Relaxed structures from a DFT study of CH3NC(CH3)(O)NCH3 adsorbed on Rh(111)

They can include metastable forms and reference structures, such as a clean host or a free molecule. Learned potentials proposed many of the starting structures, and made any amorphous part.

A slab (C4H9N2ORh64), relaxed in rev-vdW-DF2 with the first 32 atoms held:
80
Lattice="10.7803 0 0 -5.3901 9.336 0 0 0 25" pbc="T T F"
Rh 0 1.556 6
Rh 2.695 1.556 6
Rh 5.39 1.556 6
Rh 8.085 1.556 6
Rh -1.347 3.89 6
Rh 1.347 3.89 6
Rh 4.043 3.89 6
Rh 6.738 3.89 6
Rh -2.695 6.224 6
Rh 0 6.224 6
Rh 2.695 6.224 6
Rh 5.39 6.224 6
Rh -4.043 8.558 6
Rh -1.348 8.558 6
Rh 1.348 8.558 6
Rh 4.043 8.558 6
Rh 1.347 0.778 8.2
Rh 4.043 0.778 8.2
Rh 6.738 0.778 8.2
Rh 9.433 0.778 8.2
Rh 0 3.112 8.2
Rh 2.695 3.112 8.2
Rh 5.39 3.112 8.2
Rh 8.085 3.112 8.2
Rh -1.347 5.446 8.2
Rh 1.347 5.446 8.2
Rh 4.043 5.446 8.2
Rh 6.738 5.446 8.2
Rh -2.695 7.78 8.2
Rh 0 7.78 8.2
Rh 2.695 7.78 8.2
Rh 5.39 7.78 8.2
Rh 2.682 0.005 10.375
Rh -1.322 2.31 10.399
Rh 1.35 2.327 10.38
Rh 4.041 2.332 10.357
Rh 6.738 2.324 10.354
Rh -2.691 4.669 10.364
Rh -0.006 4.67 10.363
Rh 2.687 4.669 10.358
Rh 5.393 4.67 10.351
Rh -4.045 7.024 10.389
Rh -1.357 7.019 10.37
Rh 1.334 7.004 10.361
Rh 4.039 7.002 10.357
Rh -5.381 9.33 10.386
Rh -0.03 9.323 10.393
Rh 2.687 9.331 10.364
Rh 5.408 1.568 12.515
Rh 8.068 1.558 12.528
Rh 2.721 1.652 12.492
Rh -1.346 3.87 12.534
Rh 1.321 3.929 12.522
Rh 4.058 3.918 12.514
Rh 6.736 3.882 12.524
Rh -2.707 6.175 12.504
Rh -0.01 6.227 12.532
Rh 2.674 6.222 12.529
Rh 5.36 6.196 12.524
Rh 3.984 8.523 12.508
Rh 1.304 8.553 12.535
Rh 0 1.548 12.657
Rh -1.383 8.596 12.663
Rh -4.094 8.507 12.777
N 0.665 0.409 14.313
N -2.697 8.571 14.303
O 2.705 1.621 14.484
H -2.227 6.539 14.696
H 4.059 9.146 14.708
C 2.08 0.525 14.934
C -2.579 7.441 15.235
C 5.019 9.276 15.244
H -3.54 7.194 15.716
H 5.28 8.31 15.708
H 10.242 0.694 16.031
H -1.826 7.669 16.008
C 2.114 0.566 16.46
H 3.167 0.612 16.768
H 1.628 1.497 16.778
H -3.76 9.054 16.957

A slab (C4H9N2ORh64), relaxed in rev-vdW-DF2 with the first 32 atoms held:
80
Lattice="10.7803 0 0 -5.3901 9.336 0 0 0 25" pbc="T T F"
Rh 0 1.556 6
Rh 2.695 1.556 6
Rh 5.39 1.556 6
Rh 8.085 1.556 6
Rh -1.347 3.89 6
Rh 1.347 3.89 6
Rh 4.043 3.89 6
Rh 6.738 3.89 6
Rh -2.695 6.224 6
Rh 0 6.224 6
Rh 2.695 6.224 6
Rh 5.39 6.224 6
Rh -4.043 8.558 6
Rh -1.348 8.558 6
Rh 1.348 8.558 6
Rh 4.043 8.558 6
Rh 1.347 0.778 8.2
Rh 4.043 0.778 8.2
Rh 6.738 0.778 8.2
Rh 9.433 0.778 8.2
Rh 0 3.112 8.2
Rh 2.695 3.112 8.2
Rh 5.39 3.112 8.2
Rh 8.085 3.112 8.2
Rh -1.347 5.446 8.2
Rh 1.347 5.446 8.2
Rh 4.043 5.446 8.2
Rh 6.738 5.446 8.2
Rh -2.695 7.78 8.2
Rh 0 7.78 8.2
Rh 2.695 7.78 8.2
Rh 5.39 7.78 8.2
Rh 1.344 2.345 10.35
Rh 2.689 0.003 10.355
Rh 5.385 0.032 10.395
Rh 8.075 0.02 10.388
Rh 10.772 0.001 10.357
Rh 4.051 2.333 10.38
Rh 6.731 2.334 10.369
Rh 9.421 2.339 10.36
Rh -0.011 4.677 10.357
Rh 2.695 4.679 10.363
Rh 5.39 4.661 10.373
Rh 8.056 4.654 10.394
Rh -1.358 7.005 10.359
Rh 1.34 7.048 10.403
Rh 4.033 7.01 10.362
Rh 6.726 6.998 10.362
Rh 8.197 1.526 12.544
Rh 0.036 1.565 12.51
Rh 2.648 1.561 12.524
Rh -1.327 3.905 12.526
Rh 1.339 3.901 12.524
Rh 3.991 3.912 12.517
Rh -2.716 6.203 12.526
Rh -0.006 6.22 12.523
Rh 2.678 6.24 12.537
Rh 5.378 6.225 12.533
Rh -4.058 8.549 12.52
Rh -1.414 8.527 12.502
Rh 4.061 8.52 12.525
Rh 6.758 3.875 12.598
Rh 5.308 1.519 12.692
Rh 1.341 8.576 12.671
N 6.016 0.424 14.309
O 6.021 2.743 14.251
N 8.086 1.653 14.505
H -0.866 8.294 14.67
C 6.729 1.653 14.915
H -0.702 1.23 14.959
C -0.329 9.101 15.211
C 9.074 1.054 15.381
H 3.551 9.291 15.481
H 4.313 0.468 15.612
H 0.208 8.614 16.043
H 9.051 1.507 16.386
C 6.519 1.845 16.41
H 5.459 2.026 16.618
H 7.082 2.739 16.713
H 6.866 0.986 17
